Relaxed structures from a DFT study of Au on Hf's site in HfO2 (P21/c)

They can include metastable forms and reference structures, such as a clean host or a free molecule. Learned potentials proposed many of the starting structures, and made any amorphous part.

A periodic cell (AuHf47O96, charge -4, net moment 1 μB), relaxed in HSE06:
144
Lattice="-4.2489 10.3633 -5.2169 4.2489 10.3633 5.2169 11.0918 -5.1816 -5.2374" pbc="T T T"
Hf 7.76 5.398 -8.925
O 6.172 6.486 -7.938
O 6.658 3.817 -7.742
O 6.627 9.019 -7.703
O 8.563 0.898 -7.082
O 3.371 6.036 -7.016
O 8.473 6.046 -7.035
O 8.486 11.237 -7.04
Hf 5.091 4.939 -6.768
Hf 5.085 10.157 -6.723
Hf 7.373 2.354 -6.372
Hf 7.309 7.545 -6.302
Hf 2.194 7.557 -6.307
O 3.903 3.454 -6.043
O 9.053 3.489 -6.027
O 3.916 8.629 -6.033
O 8.98 8.637 -6.045
O -1.206 8.698 -6.008
O 8.941 -1.637 -5.819
O 5.781 1.271 -5.39
O 0.642 11.643 -5.401
O 10.863 11.696 -5.45
O 10.826 -3.897 -5.345
O 10.863 1.257 -5.318
O 5.719 6.42 -5.349
O 0.652 6.468 -5.327
O 5.74 11.634 -5.323
O 10.645 6.322 -5.198
O 6.233 3.925 -5.139
O 1.107 9.115 -5.112
O 6.207 9.113 -5.113
O 11.158 9.228 -5.06
O 8.087 1.699 -4.453
O 2.94 6.886 -4.418
O 7.992 6.93 -4.403
O -2.19 12.072 -4.441
O 2.919 12.094 -4.418
O 8.073 12.071 -4.441
Hf 4.663 2.8 -4.184
Hf 9.792 2.832 -4.163
Hf 9.811 7.97 -4.175
Hf 9.818 13.125 -4.17
Hf 9.753 -2.383 -4.089
Hf -0.475 8.002 -4.122
Hf 4.656 7.976 -4.143
Hf -0.433 13.163 -4.111
Hf 4.609 13.201 -4.086
Hf 11.977 5.458 -3.761
Hf 12.206 10.446 -3.814
Hf 6.889 0.22 -3.717
Hf 11.999 0.213 -3.68
Hf 1.732 5.371 -3.716
Hf 6.878 5.396 -3.716
Hf 1.735 10.581 -3.681
Hf 6.887 10.58 -3.699
Hf 6.862 15.74 -3.682
O 3.55 14.865 -3.563
O 3.508 9.485 -3.472
O 8.571 -0.88 -3.352
O 3.474 4.291 -3.437
O 8.582 4.301 -3.414
O -1.669 9.465 -3.396
O 8.564 9.474 -3.419
O 8.597 14.649 -3.427
O 0.074 11.582 -2.883
O 5.329 1.338 -2.778
O 10.495 11.649 -2.802
O 10.412 1.33 -2.722
O 0.163 6.474 -2.732
O 5.308 6.502 -2.74
O 10.415 6.515 -2.671
O 5.321 11.678 -2.729
O 5.322 16.916 -2.711
O 0.624 14.337 -2.646
O 5.789 -1.315 -2.496
O 5.786 3.839 -2.538
O 10.888 3.836 -2.508
O 0.673 3.882 -2.487
O 0.666 8.972 -2.516
O 5.793 9.017 -2.512
O 10.886 8.998 -2.481
O 5.79 14.228 -2.507
O 2.526 16.57 -1.942
O 2.528 0.911 -1.833
O 7.616 0.874 -1.812
O 2.495 6.029 -1.835
O 7.611 6.034 -1.809
O 12.722 6.069 -1.788
O 2.409 10.959 -1.787
O 7.638 11.263 -1.837
Hf 4.216 4.951 -1.552
Hf 9.365 10.157 -1.591
Au 2.62 13.092 -1.598
Hf 4.228 -0.203 -1.536
Hf 9.349 4.967 -1.527
Hf 4.195 10.13 -1.542
Hf -0.815 10.241 -1.508
Hf -0.852 15.281 -1.516
Hf 4.14 15.389 -1.506
Hf -0.887 4.915 -1.437
Hf 1.322 2.376 -1.091
Hf 6.447 2.389 -1.113
Hf 11.558 2.376 -1.094
Hf 1.319 7.536 -1.099
Hf 6.455 7.568 -1.107
Hf 11.555 7.566 -1.073
Hf 6.393 12.745 -1.095
Hf 1.315 17.959 -1.122
O 8.175 3.441 -0.817
O 3.034 3.48 -0.797
O 13.264 3.475 -0.818
O 3.083 8.551 -0.844
O 8.172 8.661 -0.83
O 4.878 6.419 -0.148
O 9.986 6.444 -0.1
O 4.897 11.576 -0.106
O 5.376 3.917 0.043
O 2.832 14.891 0.011
O 0.236 3.911 0.145
O 10.469 3.926 0.109
O 0.307 9.07 0.102
O 5.35 9.094 0.111
O 10.453 9.12 0.122
O 5.368 14.254 0.082
O 0.235 19.512 0.101
O 2.088 6.86 0.786
O 12.29 6.882 0.837
O 7.165 6.974 0.755
O 7.207 12.069 0.771
O 2.05 17.326 0.79
O 2.121 12.005 0.879
Hf 3.642 13.219 1.039
Hf 3.774 8 1.077
Hf 8.887 8.004 1.074
Hf 5.971 5.422 1.471
Hf 5.986 10.606 1.513
O 2.533 4.235 1.832
O 2.599 9.463 1.818
O 7.722 9.508 1.8
O 2.427 14.313 2.249
O 4.424 6.569 2.454
O 4.456 11.722 2.514
O 4.929 9.075 2.715
Hf 3.336 10.173 3.687
